Relaxed structures: Pnma TiB(001) on Fm-3m TiN(100)

1 cell of TiB(001) on 2 of TiN(100), with [010] along [011]; the film is strained by −1.8% and −1.9% in the plane and +0.9% along its normal. The learned potential PET-MAD placed the film on the substrate, for up to three pairs of terminations. DFT then relaxed up to 6 Å on each side of the interface, with the rest of the substrate held and the rest of the film rigid, and the same atoms of each slab alone.

The interface (12 B, 12 N and 24 Ti atoms), relaxed in r2SCAN+rVV10:
48
Lattice="2.9929 0 0 0 5.9858 0 0 0 38.4" pbc="T T F"
N 0.001 0 6.586
N 0.001 2.993 6.586
Ti 1.496 1.494 6.769
Ti 1.496 4.487 6.769
N 1.496 1.495 8.749
N 1.496 4.488 8.749
Ti 2.991 2.991 8.77
Ti 2.991 5.984 8.77
Ti 1.494 1.496 10.85
Ti 1.494 4.489 10.85
N 2.992 2.992 10.879
N 2.992 5.984 10.879
N 1.495 1.506 12.964
Ti 2.991 3.002 12.963
N 1.495 4.486 12.985
Ti 2.991 5.983 13.001
Ti 1.495 1.526 15.059
N 2.992 3.006 15.096
Ti 1.495 4.467 15.121
N 2.992 5.981 15.078
Ti 2.992 0.013 17.139
N 1.496 1.59 17.069
N 1.495 4.495 17.296
Ti 2.992 3.011 17.702
B 1.496 1.269 18.516
B 2.992 0.898 19.343
Ti 1.496 5.08 19.361
Ti 1.496 2.233 20.531
B 2.992 3.966 20.716
Ti 2.992 0.106 21.634
B 1.496 4.323 21.569
Ti 2.992 3.069 22.831
B 1.496 1.322 22.924
B 2.992 0.951 23.832
Ti 1.496 5.19 23.937
Ti 1.496 2.195 25.099
B 2.992 3.949 25.213
B 1.495 4.311 26.119
Ti 2.992 0.079 26.232
Ti 2.992 3.091 27.384
B 1.495 1.327 27.48
B 2.992 0.966 28.373
Ti 1.496 5.213 28.544
Ti 1.496 2.184 29.669
B 2.991 3.977 29.779
B 1.493 4.297 30.707
Ti 2.99 0.084 30.829
Ti 2.991 3.027 31.837

The strained slab of Pnma TiB(001) alone (12 B and 12 Ti atoms), relaxed in r2SCAN+rVV10:
24
Lattice="2.9929 0 0 0 5.9858 0 0 0 26.88" pbc="T T F"
B 1.498 1.067 6.918
B 0.002 0.852 7.367
Ti 1.498 4.993 7.572
Ti 1.498 2.307 8.707
B 0.002 3.996 8.946
Ti 0.002 0.153 9.777
B 1.498 4.371 9.78
Ti 0.002 3.103 11.037
B 1.498 1.353 11.091
B 0.002 0.987 11.999
Ti 1.498 5.229 12.121
Ti 1.499 2.228 13.28
B 0.002 3.982 13.394
B 1.498 4.345 14.299
Ti 0.002 0.112 14.412
Ti 0.002 3.125 15.565
B 1.498 1.361 15.66
B 0.002 0.999 16.554
Ti 1.498 5.247 16.724
Ti 1.498 2.218 17.849
B 0 4.011 17.959
B 1.495 4.331 18.888
Ti 2.992 0.118 19.009
Ti 0 3.06 20.018

The interface (12 B, 12 N and 24 Ti atoms), relaxed in r2SCAN+rVV10:
48
Lattice="2.9929 0 0 0 5.9858 0 0 0 38.4" pbc="T T F"
N 0.001 0 6.676
N 0.001 2.993 6.676
Ti 1.496 1.494 6.858
Ti 1.496 4.487 6.858
N 1.496 1.495 8.839
N 1.496 4.488 8.839
Ti 2.991 2.991 8.859
Ti 2.991 5.984 8.859
Ti 1.494 1.496 10.939
Ti 1.494 4.489 10.939
N 2.992 2.992 10.969
N 2.992 5.984 10.969
Ti 2.991 0.002 13.084
N 1.495 1.501 13.051
Ti 2.991 2.994 13.062
N 1.495 4.485 13.066
N 2.991 0 15.166
Ti 1.495 1.504 15.181
N 2.991 2.996 15.17
Ti 1.495 4.485 15.203
N 1.495 1.48 17.23
Ti 2.991 5.947 17.189
Ti 2.991 3.035 17.307
N 1.495 4.518 17.38
Ti 1.495 1.446 19.214
B 2.991 2.944 19.503
Ti 1.495 4.45 19.576
B 2.991 0.076 20.395
B 1.495 0.318 21.25
Ti 2.991 2.133 21.522
Ti 2.992 4.986 22.493
B 1.495 3.263 22.845
Ti 1.495 1.125 23.711
B 2.991 2.924 23.7
Ti 1.495 4.177 24.906
B 2.992 5.931 25.02
B 1.494 0.308 25.926
Ti 2.991 2.061 26.039
Ti 2.991 5.071 27.187
B 1.494 3.304 27.296
B 2.991 2.949 28.195
Ti 1.496 1.207 28.333
Ti 1.494 4.189 29.452
B 2.99 5.957 29.61
B 1.493 0.31 30.458
Ti 2.992 2.073 30.737
B 1.494 3.455 31.622
Ti 2.989 5.017 31.734

The strained slab of Pnma TiB(001) alone (12 B and 12 Ti atoms), relaxed in r2SCAN+rVV10:
24
Lattice="2.9929 0 0 0 5.9858 0 0 0 25.6" pbc="T T F"
Ti 1.497 1.224 6.53
B 0.001 2.786 6.672
Ti 1.498 4.198 7.518
B 0.001 5.963 7.816
B 1.497 0.321 8.664
Ti 0.001 2.079 8.823
Ti 0.001 5.058 9.944
B 1.497 3.32 10.068
B 0.001 2.958 10.985
Ti 1.497 1.189 11.064
Ti 1.498 4.199 12.235
B 0.001 5.953 12.349
B 1.497 0.33 13.255
Ti 0.001 2.083 13.368
Ti 0.001 5.092 14.516
B 1.497 3.326 14.625
B 0.001 2.971 15.524
Ti 1.498 1.229 15.662
Ti 1.496 4.211 16.781
B 0 5.979 16.939
B 1.495 0.331 17.787
Ti 0.001 2.095 18.066
B 1.496 3.477 18.951
Ti 2.991 5.038 19.063

The interface (12 B, 12 N and 24 Ti atoms), relaxed in r2SCAN+rVV10:
48
Lattice="2.9929 0 0 0 5.9858 0 0 0 38.4" pbc="T T F"
N 0.001 0 6.529
N 0.001 2.993 6.529
Ti 1.496 1.494 6.711
Ti 1.496 4.487 6.711
N 1.496 1.495 8.692
Ti 2.991 2.991 8.712
N 1.496 4.488 8.692
Ti 2.991 5.984 8.712
Ti 1.494 1.496 10.792
N 2.992 2.992 10.822
Ti 1.494 4.489 10.792
N 2.992 5.984 10.822
N 1.496 1.5 12.898
Ti 2.992 2.999 12.929
N 1.495 4.49 12.915
Ti 2.992 5.982 12.928
N 2.992 0 15.049
Ti 1.495 1.5 15
N 2.992 3.003 15.03
Ti 1.495 4.495 15.066
Ti 2.992 0.09 17.113
N 1.496 1.509 17.085
Ti 2.993 2.934 17.118
N 1.496 4.507 17.169
Ti 1.497 4.461 19.184
B 0.001 2.854 19.553
B 1.497 2.452 20.337
Ti 0.001 0.701 20.363
Ti 0.001 3.716 21.607
B 1.498 5.47 21.644
B 0.001 5.833 22.546
Ti 1.498 1.588 22.681
Ti 1.498 4.594 23.844
B 0.001 2.838 23.965
B 1.498 2.474 24.861
Ti 0.001 0.721 24.976
Ti 0 3.712 26.14
B 1.497 5.466 26.254
B 0 5.831 27.148
Ti 1.497 1.599 27.265
Ti 1.496 4.601 28.43
B 2.993 2.844 28.548
B 1.496 2.485 29.447
Ti 0 0.735 29.521
Ti 0.001 3.725 30.727
B 1.496 5.454 30.891
B 2.992 5.902 31.584
Ti 1.494 1.487 31.863

The strained slab of Pnma TiB(001) alone (12 B and 12 Ti atoms), relaxed in r2SCAN+rVV10:
24
Lattice="2.9929 0 0 0 5.9858 0 0 0 25.92" pbc="T T F"
Ti 1.502 4.516 6.614
B 0.005 2.984 6.962
B 1.502 2.513 7.662
Ti 0.005 0.763 7.795
Ti 0.005 3.747 9.028
B 1.502 5.49 9.039
B 0.005 5.854 9.95
Ti 1.502 1.621 10.069
Ti 1.502 4.617 11.247
B 0.005 2.858 11.371
B 1.502 2.493 12.264
Ti 0.005 0.74 12.378
Ti 0.004 3.732 13.543
B 1.501 5.485 13.657
B 0.004 5.85 14.55
Ti 1.501 1.618 14.668
Ti 1.5 4.62 15.833
B 0.004 2.864 15.951
Ti 0.004 0.754 16.923
B 1.5 2.504 16.85
Ti 0.005 3.745 18.13
B 1.5 5.473 18.294
B 0.003 5.921 18.986
Ti 1.498 1.506 19.266
